Relaxed structures from a DFT study of Co on Mo's site in free-standing monolayer 2H-MoS2

They can include metastable forms and reference structures, such as a clean host or a free molecule. Learned potentials proposed many of the starting structures, and made any amorphous part.

A slab (CoMo35S72, charge +1, net moment 2 μB), relaxed in r2SCAN+rVV10:
108
Lattice="19.0338 0 0 -9.5169 16.4837 0 0 0 19" pbc="T T F"
S 3.154 1.821 7.944
S 6.336 1.829 7.943
S 9.51 1.83 7.943
S 12.679 1.833 7.943
S 15.844 1.848 7.938
S -1.592 4.597 7.932
S 1.576 4.583 7.938
S 4.752 4.572 7.943
S 7.924 4.574 7.943
S 11.095 4.577 7.943
S 14.265 4.587 7.943
S -3.176 7.33 7.943
S 0 7.332 7.944
S 3.173 7.325 7.945
S 6.341 7.32 7.943
S 9.512 7.319 7.943
S 12.685 7.323 7.943
S -4.756 10.068 7.943
S -1.583 10.074 7.944
S 1.592 10.077 7.944
S 4.764 10.076 7.945
S 7.927 10.063 7.943
S 11.105 10.06 7.943
S -6.331 12.806 7.932
S -3.167 12.817 7.944
S 0.006 12.823 7.944
S 3.183 12.826 7.948
S 6.357 12.834 7.935
S 9.522 12.796 7.937
S -4.759 15.556 7.938
S -1.587 15.568 7.945
S 1.592 15.571 7.945
S 4.777 15.571 7.935
S -0.019 1.785 8.017
S -7.98 15.574 8.016
S 8.077 15.652 8.061
Mo 6.338 -0.002 9.5
Mo 9.517 0.001 9.5
Mo 12.698 0.002 9.5
Mo 15.842 0.03 9.5
Co 0.124 0.071 9.5
Mo 4.747 2.74 9.5
Mo 7.923 2.743 9.5
Mo 11.094 2.746 9.5
Mo 1.574 2.767 9.5
Mo 14.26 2.756 9.5
Mo 17.399 2.79 9.5
Mo -0.005 5.498 9.5
Mo 3.168 5.489 9.5
Mo 6.337 5.489 9.5
Mo 9.51 5.49 9.5
Mo 12.681 5.495 9.5
Mo 15.855 5.501 9.5
Mo -1.588 8.243 9.5
Mo 1.588 8.244 9.5
Mo 4.76 8.24 9.5
Mo 7.926 8.234 9.5
Mo 11.1 8.234 9.5
Mo 14.272 8.24 9.5
Mo -3.171 10.986 9.5
Mo 0.004 10.991 9.5
Mo 3.18 10.992 9.5
Mo 6.351 10.995 9.5
Mo 9.517 10.971 9.5
Mo 12.692 10.98 9.5
Mo -4.758 13.729 9.5
Mo -1.583 13.737 9.5
Mo 1.592 13.741 9.5
Mo 4.778 13.747 9.5
Mo 7.947 13.704 9.5
Mo 11.116 13.672 9.5
Mo -6.333 16.462 9.499
S 8.077 15.652 10.939
S -0.018 1.784 10.982
S -7.98 15.574 10.983
S 3.154 1.821 11.055
S 6.336 1.829 11.057
S 9.51 1.83 11.057
S 12.679 1.833 11.057
S 15.844 1.848 11.063
S -1.591 4.597 11.068
S 1.576 4.583 11.061
S 4.752 4.572 11.057
S 7.924 4.574 11.057
S 11.095 4.577 11.057
S 14.265 4.586 11.057
S -3.176 7.33 11.058
S 0 7.332 11.056
S 3.173 7.324 11.055
S 6.34 7.32 11.057
S 9.512 7.319 11.057
S 12.685 7.323 11.058
S -4.756 10.068 11.058
S -1.583 10.074 11.056
S 1.592 10.076 11.056
S 4.764 10.076 11.055
S 7.927 10.063 11.057
S 11.105 10.06 11.057
S -6.331 12.806 11.068
S -3.167 12.817 11.056
S 0.006 12.823 11.056
S 3.183 12.826 11.053
S 6.357 12.834 11.065
S 9.523 12.797 11.063
S -4.76 15.556 11.061
S -1.587 15.568 11.055
S 1.592 15.571 11.056
S 4.777 15.571 11.065

A slab (CoMo35S72, charge +1), relaxed in r2SCAN+rVV10:
108
Lattice="19.0338 0 0 -9.5169 16.4837 0 0 0 19" pbc="T T F"
S 6.38 1.843 7.802
S 9.543 1.837 7.837
S 0.032 1.854 7.753
S 3.219 1.858 7.754
S -1.591 4.565 7.821
S 1.602 4.612 7.778
S 4.787 4.602 7.801
S 7.955 4.592 7.829
S -3.181 7.314 7.833
S -0.003 7.33 7.812
S 3.184 7.34 7.816
S 6.363 7.345 7.835
S 9.525 7.338 7.849
S 12.685 7.323 7.847
S -4.772 10.071 7.833
S -1.592 10.069 7.823
S 1.587 10.077 7.831
S -6.358 12.823 7.82
S -3.17 12.815 7.813
S 0.004 12.82 7.831
S -7.895 15.584 7.752
S -4.721 15.564 7.778
S -1.567 15.57 7.817
S 12.712 1.825 7.871
S 15.876 1.751 7.911
S 14.279 4.548 7.856
S 11.118 4.579 7.85
S 4.764 10.085 7.85
S 7.937 10.095 7.869
S 11.079 10.09 7.855
S 3.176 12.823 7.865
S 6.35 12.849 7.933
S 9.455 12.872 7.908
S 1.599 15.566 7.853
S 4.787 15.559 7.935
S 8.024 15.621 8.102
Co 0.278 0.159 9.122
Mo 3.198 0.014 9.302
Mo 1.612 2.762 9.302
Mo 4.78 2.759 9.342
Mo 6.352 0.009 9.357
Mo 9.517 0.003 9.392
Mo 12.673 0 9.434
Mo -1.552 2.733 9.377
Mo 11.115 2.75 9.411
Mo 14.294 2.732 9.438
Mo 7.945 2.755 9.38
Mo 0.012 5.489 9.358
Mo 3.185 5.496 9.356
Mo 6.359 5.503 9.379
Mo 9.529 5.501 9.4
Mo 12.699 5.492 9.408
Mo 15.866 5.479 9.391
Mo -1.588 8.235 9.378
Mo 1.585 8.235 9.374
Mo 4.761 8.24 9.39
Mo 7.939 8.25 9.409
Mo 14.274 8.24 9.393
Mo 11.106 8.251 9.407
Mo -3.179 10.99 9.378
Mo -0.009 10.984 9.384
Mo 3.162 10.981 9.406
Mo 6.337 10.975 9.431
Mo 9.514 11.013 9.435
Mo 12.679 11 9.39
Mo -4.757 13.749 9.358
Mo -1.592 13.738 9.375
Mo 1.574 13.73 9.407
Mo -7.926 13.772 9.375
Mo 4.725 13.717 9.469
Mo 7.881 13.744 9.569
Mo 6.327 16.435 9.572
S 0.03 1.704 10.776
S -8.027 15.657 10.775
S 3.179 1.835 10.872
S 6.345 1.838 10.917
S -1.552 4.567 10.924
S 1.598 4.556 10.9
S 4.765 4.575 10.916
S 7.934 4.581 10.943
S -3.165 7.319 10.942
S 0.003 7.312 10.926
S 3.169 7.31 10.93
S 6.346 7.32 10.949
S -4.76 10.082 10.942
S -1.596 10.067 10.935
S 1.568 10.054 10.944
S -3.183 12.829 10.926
S -0.025 12.813 10.945
S -6.339 12.856 10.923
S -4.772 15.588 10.9
S -1.601 15.572 10.931
S 9.513 1.835 10.951
S 12.687 1.838 10.986
S 15.903 1.842 11.019
S 11.108 4.584 10.964
S 14.291 4.583 10.97
S 9.524 7.328 10.963
S 12.697 7.33 10.96
S 4.738 10.047 10.966
S 7.936 10.068 10.983
S 11.114 10.084 10.968
S 3.122 12.791 10.988
S 6.276 12.751 11.035
S 9.547 12.85 11.016
S 4.664 15.541 11.037
S 1.553 15.562 10.968
S 7.674 15.419 11.248

A slab (CoMo35S72, charge +2, net moment 1 μB), relaxed in HSE06:
108
Lattice="18.902 0 0 -9.451 16.3696 0 0 0 19" pbc="T T F"
S 3.141 1.806 7.948
S 6.299 1.82 7.949
S 9.442 1.823 7.949
S 12.579 1.827 7.949
S 15.713 1.841 7.944
S -1.582 4.547 7.939
S 1.561 4.525 7.949
S 11.014 4.554 7.95
S 14.158 4.562 7.949
S 6.3 7.275 7.949
S 12.594 7.281 7.949
S 11.025 10.004 7.949
S -6.274 12.716 7.946
S -3.133 12.722 7.949
S 9.457 12.746 7.948
S 6.313 12.755 7.949
S -4.698 15.445 7.946
S 4.722 15.466 7.938
S -0.028 1.684 8.049
S 4.723 4.54 7.951
S 7.87 4.55 7.95
S -3.153 7.273 7.95
S 0.002 7.265 7.954
S 3.152 7.264 7.953
S 9.445 7.279 7.95
S -4.721 9.997 7.951
S -1.568 9.996 7.952
S 1.584 9.998 7.952
S 4.736 10.007 7.953
S 7.881 10.01 7.951
S 0.01 12.729 7.952
S 3.16 12.735 7.954
S -7.861 15.452 7.999
S -1.567 15.459 7.951
S 1.576 15.464 7.95
S 7.979 15.552 8.049
Mo 6.309 0.002 9.5
Mo 9.453 0.004 9.5
Mo 12.598 0.007 9.5
Mo 15.703 0.037 9.5
Mo 1.563 2.716 9.5
Mo 4.72 2.718 9.5
Mo 7.869 2.73 9.5
Mo 11.011 2.735 9.5
Mo 14.149 2.744 9.5
Mo 17.27 2.751 9.5
Mo -0.006 5.437 9.5
Mo 3.144 5.437 9.5
Mo 6.295 5.456 9.5
Mo 9.442 5.462 9.5
Mo 12.588 5.466 9.5
Mo 15.744 5.455 9.5
Mo -1.575 8.176 9.5
Mo 1.579 8.177 9.5
Mo 4.73 8.182 9.5
Mo 7.873 8.189 9.5
Mo 11.021 8.19 9.5
Mo 14.174 8.181 9.5
Mo -3.143 10.906 9.5
Mo 0.008 10.908 9.5
Mo 3.16 10.913 9.5
Mo 6.315 10.928 9.5
Mo 9.457 10.923 9.5
Mo 12.604 10.905 9.5
Mo -7.836 13.626 9.5
Mo -4.706 13.63 9.5
Mo -1.566 13.638 9.5
Mo 1.583 13.645 9.5
Mo 4.739 13.656 9.5
Mo 7.88 13.657 9.5
Co -9.31 16.288 9.5
Mo -6.267 16.343 9.5
S -0.028 1.684 10.951
S 4.723 4.54 11.049
S 7.87 4.55 11.05
S -3.153 7.273 11.05
S 0.002 7.265 11.046
S 3.152 7.264 11.047
S 9.445 7.279 11.05
S -4.721 9.997 11.049
S -1.568 9.996 11.048
S 1.584 9.999 11.048
S 4.736 10.007 11.046
S 7.881 10.01 11.049
S 0.01 12.729 11.048
S 3.16 12.735 11.046
S -7.861 15.452 11.001
S -1.567 15.459 11.049
S 1.576 15.464 11.05
S 7.979 15.552 10.95
S 3.141 1.806 11.052
S 6.299 1.82 11.051
S 9.442 1.823 11.051
S 12.579 1.827 11.051
S 15.713 1.841 11.056
S -1.582 4.547 11.062
S 1.561 4.525 11.051
S 11.014 4.554 11.05
S 14.158 4.562 11.051
S 6.3 7.275 11.051
S 12.594 7.281 11.051
S 11.025 10.004 11.051
S -6.274 12.716 11.054
S -3.133 12.722 11.051
S 9.457 12.746 11.052
S 6.313 12.755 11.051
S -4.698 15.445 11.054
S 4.722 15.466 11.061

A slab (CoMo35S72, charge +2, net moment 1 μB), relaxed in HSE06:
108
Lattice="18.902 0 0 -9.451 16.3696 0 0 0 19" pbc="T T F"
S 3.168 1.829 7.947
S 6.314 1.827 7.949
S 9.457 1.824 7.948
S 12.605 1.822 7.948
S -1.567 4.55 7.949
S 11.031 4.55 7.949
S 14.178 4.541 7.948
S 1.584 4.557 7.946
S 4.739 4.554 7.949
S 7.886 4.553 7.949
S 6.308 7.278 7.949
S 9.456 7.278 7.949
S 12.601 7.275 7.949
S 1.57 9.998 7.95
S 4.722 9.996 7.949
S 7.881 10.005 7.948
S 11.022 10.008 7.948
S -6.294 12.737 7.948
S -3.15 12.731 7.95
S -0.007 12.73 7.95
S 3.134 12.722 7.946
S 6.273 12.712 7.947
S 4.695 15.446 7.946
S -4.713 15.463 7.946
S -1.574 15.464 7.95
S 1.567 15.46 7.949
S 0.019 1.782 7.996
S 15.768 1.8 7.953
S -3.153 7.27 7.952
S 0 7.275 7.95
S 3.154 7.274 7.95
S -4.731 10.003 7.952
S -1.58 10 7.951
S 9.444 12.756 7.953
S 7.835 15.436 7.964
S -7.898 15.494 7.995
Mo 3.179 0.007 9.5
Mo 6.306 0.009 9.5
Mo 9.45 0.005 9.499
Mo 12.592 0.003 9.498
Co 0.112 0.065 9.5
Mo -1.554 2.739 9.499
Mo 1.595 2.749 9.5
Mo 4.739 2.736 9.5
Mo 7.886 2.734 9.499
Mo 11.032 2.731 9.499
Mo 14.186 2.721 9.499
Mo 15.752 5.446 9.499
Mo 0.006 5.455 9.5
Mo 3.161 5.456 9.5
Mo 6.311 5.462 9.499
Mo 9.458 5.46 9.499
Mo 12.606 5.456 9.499
Mo -1.577 8.18 9.5
Mo 1.576 8.18 9.5
Mo 4.73 8.181 9.499
Mo 7.881 8.189 9.499
Mo 11.028 8.189 9.499
Mo 14.173 8.182 9.499
Mo -3.155 10.913 9.499
Mo -0.005 10.91 9.499
Mo 3.145 10.907 9.499
Mo 6.298 10.903 9.498
Mo 9.45 10.925 9.498
Mo 12.593 10.918 9.499
Mo -4.723 13.646 9.499
Mo -1.579 13.644 9.499
Mo 1.567 13.639 9.498
Mo 4.705 13.63 9.498
Mo 7.829 13.634 9.498
Mo -7.855 13.654 9.499
Mo 6.271 16.333 9.498
S 0.018 1.783 11.004
S 9.458 1.824 11.049
S 12.605 1.821 11.049
S 15.768 1.8 11.044
S 11.031 4.549 11.049
S 14.178 4.54 11.049
S 7.886 4.553 11.05
S -3.153 7.27 11.047
S 0 7.275 11.05
S 3.155 7.275 11.049
S 6.309 7.279 11.049
S 9.456 7.278 11.049
S 12.6 7.275 11.05
S -4.731 10.003 11.047
S -1.58 10.001 11.048
S 1.571 9.999 11.048
S 4.722 9.997 11.048
S 7.88 10.006 11.049
S 11.021 10.008 11.049
S -6.295 12.737 11.05
S -3.15 12.732 11.049
S -0.006 12.73 11.048
S 3.135 12.723 11.05
S 6.273 12.712 11.049
S 9.443 12.756 11.044
S 4.695 15.446 11.049
S 7.835 15.437 11.031
S -7.897 15.493 11.004
S -1.573 15.464 11.049
S 1.567 15.46 11.048
S 3.168 1.829 11.053
S 6.314 1.827 11.051
S -1.568 4.549 11.05
S 1.584 4.557 11.054
S 4.74 4.554 11.051
S -4.712 15.463 11.054

A slab (CoMo35S72, charge +1, net moment 2 μB), relaxed in HSE06:
108
Lattice="18.902 0 0 -9.451 16.3696 0 0 0 19" pbc="T T F"
S 15.739 1.836 7.949
S -1.586 4.573 7.944
S -6.275 12.705 7.946
S -3.135 12.722 7.95
S 6.307 12.741 7.95
S -4.703 15.44 7.949
S 4.727 15.462 7.944
S -0.022 1.824 7.976
S 3.114 1.8 7.959
S 6.288 1.816 7.951
S 9.442 1.819 7.951
S 12.589 1.822 7.951
S 4.716 4.535 7.952
S 7.867 4.543 7.952
S 11.016 4.547 7.951
S 1.566 4.56 7.952
S 14.165 4.555 7.95
S -3.154 7.281 7.95
S 0 7.285 7.951
S 3.151 7.276 7.953
S 6.297 7.269 7.952
S 9.445 7.27 7.952
S 12.596 7.273 7.951
S -4.72 9.995 7.951
S -1.569 10.004 7.952
S 1.581 10.006 7.952
S 4.732 10.006 7.954
S 7.877 9.999 7.952
S 11.025 9.994 7.951
S 0.008 12.732 7.952
S 3.157 12.735 7.954
S 9.456 12.727 7.952
S -7.848 15.425 7.978
S -1.57 15.459 7.952
S 1.577 15.463 7.952
S 7.956 15.513 8.024
Mo 9.452 0.001 9.501
Mo 12.602 0.004 9.5
Mo 15.725 0.022 9.499
Mo 1.534 2.749 9.499
Mo 4.707 2.715 9.5
Mo 7.864 2.724 9.501
Mo 11.015 2.729 9.5
Mo 14.161 2.736 9.499
Mo 17.294 2.767 9.498
Mo 6.291 5.449 9.501
Mo -0.006 5.468 9.5
Mo 3.147 5.453 9.5
Mo 9.442 5.453 9.501
Mo 12.591 5.458 9.5
Mo 15.742 5.468 9.5
Mo -1.576 8.188 9.501
Mo 1.577 8.188 9.501
Mo 4.728 8.184 9.501
Mo 7.871 8.18 9.501
Mo 11.021 8.18 9.501
Mo 14.174 8.182 9.501
Mo -3.144 10.908 9.501
Mo 0.006 10.914 9.501
Mo 3.157 10.915 9.501
Mo 6.309 10.918 9.501
Mo 9.454 10.906 9.501
Mo 12.606 10.897 9.501
Mo -7.839 13.605 9.501
Mo -4.708 13.624 9.501
Mo -1.568 13.639 9.501
Mo 1.581 13.645 9.501
Mo 4.735 13.648 9.5
Mo 7.875 13.639 9.501
Co -9.345 16.19 9.501
Mo -6.281 16.322 9.5
Mo -3.148 16.367 9.501
S -0.022 1.822 11.02
S 3.114 1.8 11.04
S 6.288 1.816 11.05
S 9.442 1.819 11.049
S 12.59 1.822 11.049
S 15.74 1.836 11.049
S 4.716 4.535 11.049
S 7.867 4.543 11.049
S 11.016 4.546 11.049
S 1.565 4.558 11.048
S 14.165 4.554 11.049
S 0 7.284 11.05
S 3.151 7.275 11.048
S 6.297 7.269 11.05
S 9.445 7.27 11.05
S 12.596 7.273 11.05
S -1.569 10.003 11.05
S 1.581 10.006 11.049
S 4.732 10.006 11.048
S 7.877 9.999 11.05
S 0.008 12.733 11.049
S 3.157 12.735 11.048
S -7.848 15.426 11.024
S -1.57 15.459 11.049
S 1.577 15.463 11.049
S 7.956 15.513 10.977
S -1.586 4.571 11.054
S -3.153 7.28 11.051
S -4.72 9.994 11.05
S 11.026 9.994 11.051
S -6.275 12.705 11.056
S -3.135 12.722 11.052
S 6.307 12.741 11.052
S 9.456 12.727 11.05
S -4.703 15.44 11.052
S 4.727 15.462 11.056

A slab (CoMo35S72, charge +1, net moment 2 μB), relaxed in HSE06:
108
Lattice="18.902 0 0 -9.451 16.3696 0 0 0 19" pbc="T T F"
S 15.734 1.838 7.947
S -1.582 4.574 7.939
S 1.565 4.554 7.948
S -6.28 12.712 7.939
S 6.314 12.745 7.942
S 9.459 12.708 7.947
S -4.724 15.447 7.948
S 4.743 15.465 7.942
S -0.023 1.779 8.022
S 3.129 1.806 7.953
S 6.29 1.816 7.953
S 9.443 1.818 7.951
S 12.59 1.822 7.951
S 4.718 4.539 7.953
S 7.868 4.542 7.952
S 11.018 4.546 7.952
S 14.166 4.557 7.95
S -3.153 7.282 7.951
S 0.001 7.284 7.952
S 3.151 7.275 7.953
S 6.296 7.269 7.951
S 9.446 7.268 7.952
S 12.598 7.273 7.951
S -4.721 9.998 7.951
S -1.57 10.006 7.952
S 1.582 10.008 7.952
S 4.732 10.006 7.952
S 7.873 9.993 7.951
S 11.03 9.989 7.951
S -3.142 12.728 7.952
S 0.008 12.735 7.952
S 3.163 12.739 7.955
S -7.919 15.459 8.021
S -1.575 15.461 7.953
S 1.581 15.464 7.952
S 8.033 15.55 8.069
Mo 9.452 0.002 9.5
Mo 12.61 0.003 9.499
Mo 15.733 0.03 9.499
Co 0.138 0.077 9.5
Mo 1.557 2.748 9.5
Mo 4.711 2.72 9.501
Mo 7.866 2.724 9.501
Mo 11.017 2.728 9.5
Mo 14.161 2.739 9.499
Mo 17.28 2.78 9.499
Mo -3.157 5.467 9.5
Mo -0.005 5.464 9.5
Mo 3.145 5.452 9.501
Mo 6.292 5.45 9.501
Mo 9.443 5.452 9.501
Mo 12.593 5.458 9.5
Mo -1.576 8.189 9.5
Mo 1.578 8.189 9.5
Mo 4.727 8.184 9.5
Mo 7.871 8.177 9.5
Mo 11.024 8.177 9.5
Mo 14.174 8.183 9.5
Mo -6.295 10.902 9.5
Mo -3.147 10.91 9.5
Mo 0.006 10.916 9.5
Mo 3.159 10.917 9.5
Mo 6.308 10.919 9.499
Mo 9.453 10.894 9.5
Mo -4.721 13.633 9.5
Mo -1.57 13.642 9.5
Mo 1.583 13.647 9.499
Mo 7.892 13.61 9.499
Mo 11.048 13.576 9.5
Mo 4.747 13.654 9.499
Mo -6.292 16.344 9.5
Mo -3.156 16.367 9.501
S 8.032 15.55 10.928
S -0.023 1.779 10.977
S 3.128 1.806 11.048
S 6.29 1.816 11.049
S 9.444 1.818 11.05
S 12.591 1.821 11.048
S 4.717 4.539 11.049
S 7.868 4.542 11.049
S 11.018 4.546 11.049
S 14.166 4.557 11.049
S 0.001 7.284 11.049
S 3.151 7.275 11.048
S 6.296 7.269 11.05
S 9.446 7.269 11.049
S 12.598 7.273 11.05
S -1.57 10.006 11.049
S 1.582 10.009 11.048
S 4.732 10.007 11.047
S 7.872 9.993 11.048
S 11.029 9.989 11.049
S -3.142 12.728 11.049
S 0.008 12.735 11.048
S 3.163 12.739 11.043
S -7.92 15.459 10.978
S -1.574 15.461 11.048
S 1.582 15.464 11.047
S 15.734 1.837 11.052
S -1.582 4.573 11.061
S 1.564 4.554 11.053
S -3.153 7.282 11.05
S -4.721 9.998 11.05
S -6.281 12.713 11.061
S 6.314 12.745 11.056
S 9.458 12.708 11.052
S -4.724 15.447 11.053
S 4.744 15.465 11.056

A slab (CoMo35S72, charge +1), relaxed in HSE06:
108
Lattice="18.902 0 0 -9.451 16.3696 0 0 0 19" pbc="T T F"
S 3.2 1.847 7.764
S 6.337 1.83 7.813
S 9.477 1.825 7.847
S 0.03 1.851 7.759
S -1.579 4.538 7.833
S 1.593 4.582 7.792
S 4.754 4.572 7.814
S 7.901 4.561 7.839
S -3.158 7.265 7.845
S -0.002 7.281 7.825
S 3.162 7.29 7.828
S 6.319 7.295 7.847
S -4.738 10.001 7.845
S -1.58 10 7.836
S 1.576 10.007 7.843
S -6.31 12.733 7.832
S -3.146 12.727 7.825
S 0.004 12.73 7.843
S -7.833 15.47 7.759
S -4.686 15.458 7.791
S -1.556 15.462 7.828
S 15.771 1.736 7.925
S 12.626 1.812 7.882
S 11.042 4.547 7.86
S 14.181 4.517 7.867
S 9.459 7.288 7.86
S 12.598 7.273 7.858
S 4.73 10.014 7.863
S 7.883 10.028 7.882
S 11.003 10.022 7.866
S 3.153 12.733 7.877
S 6.302 12.757 7.944
S 9.389 12.789 7.924
S 4.748 15.448 7.944
S 1.587 15.458 7.863
S 7.963 15.51 8.121
Co 0.288 0.166 9.124
Mo 3.175 0.02 9.305
Mo 1.605 2.739 9.306
Mo 4.747 2.741 9.346
Mo 6.31 0.009 9.361
Mo 9.451 0.003 9.394
Mo -1.533 2.72 9.382
Mo 7.891 2.736 9.382
Mo 11.039 2.731 9.412
Mo 14.197 2.714 9.44
Mo 15.757 5.442 9.394
Mo 0.012 5.454 9.363
Mo 3.164 5.46 9.361
Mo 6.316 5.465 9.382
Mo 9.463 5.463 9.402
Mo 12.612 5.454 9.41
Mo -4.727 8.184 9.397
Mo -1.576 8.179 9.383
Mo 1.575 8.179 9.38
Mo 4.728 8.183 9.394
Mo 7.884 8.194 9.412
Mo 11.03 8.195 9.41
Mo -3.156 10.914 9.382
Mo -0.008 10.908 9.388
Mo 3.139 10.904 9.41
Mo 6.291 10.899 9.437
Mo 9.45 10.937 9.44
Mo 12.592 10.924 9.394
Mo -1.58 13.643 9.379
Mo 1.562 13.635 9.41
Mo -7.862 13.682 9.381
Mo -4.722 13.652 9.362
Mo 3.134 16.368 9.437
Mo 4.69 13.62 9.472
Mo 7.817 13.641 9.573
Mo 6.271 16.318 9.574
S 0.028 1.704 10.779
S -7.961 15.542 10.778
S 3.159 1.824 10.871
S 6.302 1.826 10.912
S 9.448 1.823 10.944
S -1.542 4.54 10.921
S 1.589 4.525 10.895
S 4.733 4.544 10.912
S 7.881 4.549 10.938
S -3.143 7.27 10.938
S 0.003 7.263 10.923
S 3.147 7.261 10.927
S 6.303 7.27 10.944
S -4.726 10.012 10.938
S -1.584 9.998 10.932
S 1.556 9.985 10.941
S -3.159 12.741 10.923
S -0.025 12.724 10.941
S -6.29 12.764 10.921
S -4.738 15.482 10.895
S -1.589 15.464 10.927
S 12.6 1.826 10.979
S 15.793 1.828 11.013
S 11.032 4.552 10.957
S 14.192 4.552 10.964
S 9.459 7.277 10.957
S 12.609 7.279 10.954
S 4.704 9.977 10.963
S 7.882 9.999 10.979
S 11.038 10.014 10.964
S 3.098 12.701 10.983
S 6.225 12.66 11.034
S 9.48 12.763 11.012
S 4.625 15.43 11.034
S 1.541 15.455 10.963
S 7.608 15.306 11.241

A slab (CoMo35S72, charge +1), relaxed in HSE06:
108
Lattice="18.902 0 0 -9.451 16.3696 0 0 0 19" pbc="T T F"
S -1.588 4.579 7.943
S -3.153 7.284 7.95
S -4.718 9.995 7.95
S 11.027 9.993 7.949
S -6.272 12.702 7.944
S -3.134 12.722 7.948
S 6.31 12.743 7.948
S -4.702 15.44 7.949
S 4.727 15.462 7.941
S -0.028 1.82 7.983
S 3.112 1.8 7.96
S 6.287 1.816 7.951
S 9.441 1.82 7.951
S 12.589 1.823 7.951
S 15.737 1.838 7.953
S 4.715 4.535 7.952
S 7.866 4.543 7.952
S 11.015 4.547 7.951
S 1.564 4.558 7.953
S 14.164 4.558 7.95
S 0.001 7.286 7.951
S 3.151 7.276 7.953
S 6.296 7.269 7.951
S 9.444 7.27 7.951
S 12.596 7.274 7.951
S -1.568 10.005 7.951
S 1.583 10.007 7.951
S 4.733 10.007 7.953
S 7.877 9.999 7.952
S 0.01 12.733 7.951
S 3.16 12.736 7.954
S 9.455 12.725 7.951
S -7.842 15.418 7.971
S -1.569 15.459 7.952
S 1.578 15.464 7.952
S 7.957 15.517 8.023
Mo 9.452 0.002 9.5
Mo 12.603 0.004 9.5
Mo 15.717 0.023 9.5
Mo 1.533 2.748 9.501
Mo 4.705 2.714 9.5
Mo 7.863 2.724 9.5
Mo 11.014 2.729 9.5
Mo 14.16 2.74 9.5
Mo 17.292 2.78 9.501
Mo 6.29 5.449 9.5
Mo -0.007 5.469 9.5
Mo 3.146 5.453 9.5
Mo 9.441 5.453 9.5
Mo 12.591 5.459 9.5
Mo 15.74 5.471 9.5
Mo -1.575 8.189 9.5
Mo 1.578 8.19 9.5
Mo 4.728 8.184 9.5
Mo 7.871 8.179 9.5
Mo 11.021 8.18 9.5
Mo 14.174 8.183 9.5
Mo -3.143 10.908 9.5
Mo 0.008 10.915 9.5
Mo 3.159 10.916 9.5
Mo 6.31 10.92 9.5
Mo 9.456 10.905 9.5
Mo 12.608 10.895 9.5
Mo -7.835 13.603 9.499
Mo -4.706 13.623 9.5
Mo -1.566 13.639 9.5
Mo 1.582 13.646 9.5
Mo 7.879 13.636 9.5
Mo 4.739 13.65 9.5
Co -9.323 16.175 9.499
Mo -6.283 16.32 9.5
Mo -3.147 16.368 9.5
S -0.028 1.822 11.019
S 3.112 1.799 11.04
S 6.287 1.816 11.049
S 9.441 1.82 11.049
S 12.588 1.823 11.049
S 15.737 1.837 11.048
S 4.715 4.535 11.049
S 7.866 4.543 11.049
S 11.015 4.547 11.049
S 1.564 4.558 11.048
S 0.001 7.286 11.049
S 3.151 7.276 11.048
S 6.297 7.269 11.049
S 9.444 7.27 11.049
S 12.596 7.274 11.049
S -4.718 9.995 11.05
S -1.568 10.005 11.049
S 1.583 10.008 11.049
S 4.733 10.007 11.047
S 7.878 9.999 11.048
S 0.01 12.734 11.049
S 3.16 12.736 11.046
S 9.455 12.725 11.048
S -7.842 15.419 11.028
S -1.569 15.459 11.048
S 1.578 15.464 11.049
S 7.958 15.518 10.976
S -1.588 4.579 11.058
S 14.164 4.558 11.05
S -3.153 7.284 11.051
S 11.027 9.993 11.05
S -6.272 12.702 11.055
S -3.134 12.722 11.051
S 6.31 12.743 11.051
S -4.702 15.44 11.051
S 4.727 15.462 11.059
